Relaxed surfaces of Ag2S18Be17 (P-4m2)

Miller indices refer to the conventional cell with roughly a = 3.5 Å, c = 45.3 Å. A slab's termination, or an adsorbate's site, needn't be the most stable one. Unless it was free, the lattice is the bulk crystal's, which may come from another functional.

A (001) slab (2 Ag, 17 Be and 18 S atoms), relaxed in r2SCAN:
37
Lattice="3.4608 0 0 0 3.4608 0 0 0 58.302" pbc="T T F"
Ag 1.73 0 7.456
S 0 1.73 8.458
Be 1.73 1.73 9.745
S 1.73 0 10.962
Be 0 0 12.176
S 0 1.73 13.387
Be 1.73 1.73 14.6
S 1.73 0 15.812
Be 0 0 17.025
S 0 1.73 18.237
Be 1.73 1.73 19.45
S 1.73 0 20.662
Be 0 0 21.875
S 0 1.73 23.088
Be 1.73 1.73 24.301
S 1.73 0 25.513
Be 0 0 26.726
S 0 1.73 27.938
Be 1.73 1.73 29.151
S 1.73 0 30.364
Be 0 0 31.576
S 0 1.73 32.789
Be 1.73 1.73 34.001
S 1.73 0 35.214
Be 0 0 36.427
S 0 1.73 37.64
Be 1.73 1.73 38.852
S 1.73 0 40.065
Be 0 0 41.277
S 0 1.73 42.489
Be 1.73 1.73 43.702
S 1.73 0 44.915
Be 0 0 46.126
S 0 1.73 47.34
Be 1.73 1.73 48.557
S 1.73 0 49.844
Ag 0 1.73 50.846

A (101) slab (6 Ag, 51 Be and 54 S atoms), relaxed in r2SCAN with the first 43 atoms held:
111
Lattice="3.4608 0 0 0 45.4812 0 0 0 24.7796" pbc="T T F"
Ag 0 0.327 10.456
Be 0 24.763 10.586
Be 1.73 2.873 10.651
S 0 4.085 10.743
S 1.73 25.971 10.678
Be 1.73 7.711 11.02
Be 0 29.597 10.955
S 1.73 30.806 11.047
S 0 8.92 11.112
Be 0 34.431 11.324
Be 1.73 12.545 11.389
S 1.73 35.64 11.416
S 0 13.754 11.481
Be 0 39.265 11.693
Be 1.73 17.38 11.758
S 1.73 40.475 11.785
S 0 18.588 11.85
Be 1.73 22.214 12.127
Ag 1.73 44.233 12.072
S 0 23.423 12.219
S 1.73 1.5 12.281
Be 1.73 27.048 12.496
Be 0 5.163 12.561
S 0 28.257 12.588
S 1.73 6.371 12.653
Be 0 9.996 12.93
Be 1.73 31.883 12.865
S 1.73 11.205 13.022
S 0 33.091 12.957
Be 1.73 36.717 13.234
Be 0 14.831 13.299
S 0 37.925 13.326
S 1.73 16.039 13.391
Be 1.73 41.555 13.603
Be 0 19.665 13.668
S 0 42.796 13.697
S 1.73 20.874 13.76
Ag 0 0.063 13.907
Be 0 24.499 14.037
Be 1.73 2.609 14.102
S 1.73 25.708 14.129
S 0 3.821 14.194
Be 0 29.334 14.406
S 0 4.298 7.265
S 1.73 31.131 7.51
S 0 9.218 7.598
Be 1.73 3.308 7.678
Be 0 30.198 7.879
S 1.73 35.941 7.892
Be 1.73 8.242 7.986
S 0 14.055 7.964
S 1.73 40.697 8.203
S 0 18.888 8.33
Be 0 34.982 8.281
Be 1.73 13.082 8.353
Be 0 39.75 8.623
Ag 1.73 44.622 8.603
Be 1.73 17.913 8.721
S 0 23.764 8.728
S 1.73 1.666 8.866
S 0 28.472 9.005
Be 0 5.391 9.051
Be 1.73 22.768 9.109
S 1.73 6.607 9.2
Be 0 10.245 9.426
Be 1.73 27.492 9.431
Be 1.73 32.152 9.388
S 0 33.337 9.498
S 1.73 11.45 9.575
Be 1.73 36.962 9.743
Be 0 15.078 9.797
S 1.73 16.284 9.943
S 0 38.155 9.884
Be 1.73 41.792 10.005
S 0 43.058 9.994
Be 0 19.909 10.165
S 1.73 21.125 10.3
S 1.73 30.551 14.432
Be 1.73 7.433 14.513
S 0 8.643 14.557
Be 0 34.137 14.845
Be 1.73 12.265 14.888
S 0 13.475 14.925
S 1.73 35.359 14.858
Be 0 39.025 15.231
Be 1.73 17.104 15.26
S 0 18.312 15.293
S 1.73 40.272 15.308
Ag 1.73 43.945 15.453
Be 0 5.255 15.642
Be 1.73 21.97 15.645
S 0 23.166 15.671
S 1.73 1.147 15.756
Be 1.73 31.921 15.939
Be 0 10.073 16.013
Be 1.73 26.979 16.029
S 0 28.122 16.026
S 1.73 6.149 16.181
Be 1.73 36.793 16.312
Be 0 14.908 16.382
S 1.73 10.972 16.544
S 0 32.838 16.468
Be 0 19.754 16.75
S 0 37.697 16.846
Be 1.73 41.733 16.818
S 1.73 15.807 16.911
Be 0 24.687 17.087
Ag 0 45.226 17.16
S 1.73 20.645 17.278
S 0 42.597 17.486
S 1.73 25.556 17.61

A (102) slab (6 Ag, 51 Be and 54 S atoms), relaxed in r2SCAN with the first 41 atoms held:
111
Lattice="3.4608 0 0 0 45.8745 0 0 0 24.4702" pbc="T T F"
S 0 23.352 10.31
S 1.73 35.596 10.428
Be 1.73 2.456 10.621
Be 0 14.704 10.74
S 0 3.658 10.805
S 1.73 15.902 10.923
Be 1.73 26.947 10.858
S 0 28.145 11.041
Be 0 39.189 10.976
S 1.73 40.389 11.159
Be 1.73 7.253 11.353
S 0 8.451 11.536
Be 0 19.496 11.472
Be 1.73 31.74 11.59
S 1.73 20.695 11.654
Ag 1.73 44.115 11.728
S 0 32.938 11.773
S 1.73 0.965 12.144
Be 1.73 12.046 12.085
Be 0 24.289 12.203
S 0 13.244 12.268
Be 1.73 36.533 12.321
S 1.73 25.488 12.386
S 0 37.731 12.504
Be 0 4.597 12.698
Be 1.73 16.839 12.816
S 1.73 5.794 12.881
Be 0 29.082 12.935
S 0 18.037 12.999
S 1.73 30.281 13.117
Be 1.73 41.329 13.053
S 0 42.559 13.241
Be 0 9.389 13.43
Be 1.73 21.632 13.548
S 1.73 10.587 13.613
S 0 22.83 13.731
Be 0 33.875 13.666
Ag 0 45.285 13.657
S 1.73 35.073 13.849
Be 1.73 1.934 14.042
Be 0 14.181 14.161
S 0 4.149 7.336
S 1.73 16.468 7.42
S 0 28.732 7.533
S 1.73 40.9 7.577
Be 1.73 3.133 7.671
Be 0 15.509 7.728
Be 1.73 27.775 7.838
Be 0 39.971 7.912
S 0 8.997 8.031
S 1.73 21.272 8.166
S 0 33.516 8.284
Be 1.73 7.982 8.352
Ag 1.73 44.812 8.411
Be 0 20.268 8.484
Be 1.73 32.514 8.603
S 1.73 1.413 8.737
S 0 13.705 8.721
S 1.73 25.968 8.823
S 0 38.199 8.952
Be 1.73 12.69 9.07
Be 0 5.081 9.217
Be 0 24.969 9.191
Be 1.73 37.209 9.307
S 1.73 6.281 9.449
Be 1.73 17.359 9.367
Be 0 29.607 9.489
Be 1.73 41.856 9.505
S 0 18.539 9.555
S 0 43.088 9.563
S 1.73 30.785 9.676
Be 0 9.833 9.952
Be 1.73 22.114 10.1
S 1.73 11.061 10.171
Be 0 34.36 10.218
Ag 0 0.045 10.333
S 0 3.112 14.225
S 1.73 15.387 14.276
Be 1.73 26.388 14.4
S 0 27.619 14.425
Be 0 38.664 14.553
S 1.73 39.934 14.635
Be 1.73 6.75 14.84
S 0 7.934 14.959
Be 0 18.97 14.982
S 1.73 20.163 15.066
Be 1.73 31.216 15.103
Ag 1.73 43.563 15.105
S 0 32.409 15.184
S 1.73 0.341 15.562
Be 1.73 11.714 15.61
S 0 12.845 15.685
Be 0 4.457 15.773
Be 0 23.907 15.768
Be 1.73 16.656 15.882
S 1.73 25.038 15.875
Be 1.73 36.153 15.88
Be 0 28.91 16.012
S 0 37.287 16
Be 1.73 41.241 16.265
S 1.73 5.296 16.37
Be 0 9.348 16.489
S 0 17.517 16.477
Be 1.73 21.54 16.617
S 1.73 29.773 16.605
Be 0 33.785 16.734
Ag 0 44.722 16.894
S 0 42.083 16.984
S 1.73 10.168 17.077
S 0 22.357 17.212
S 1.73 34.605 17.328
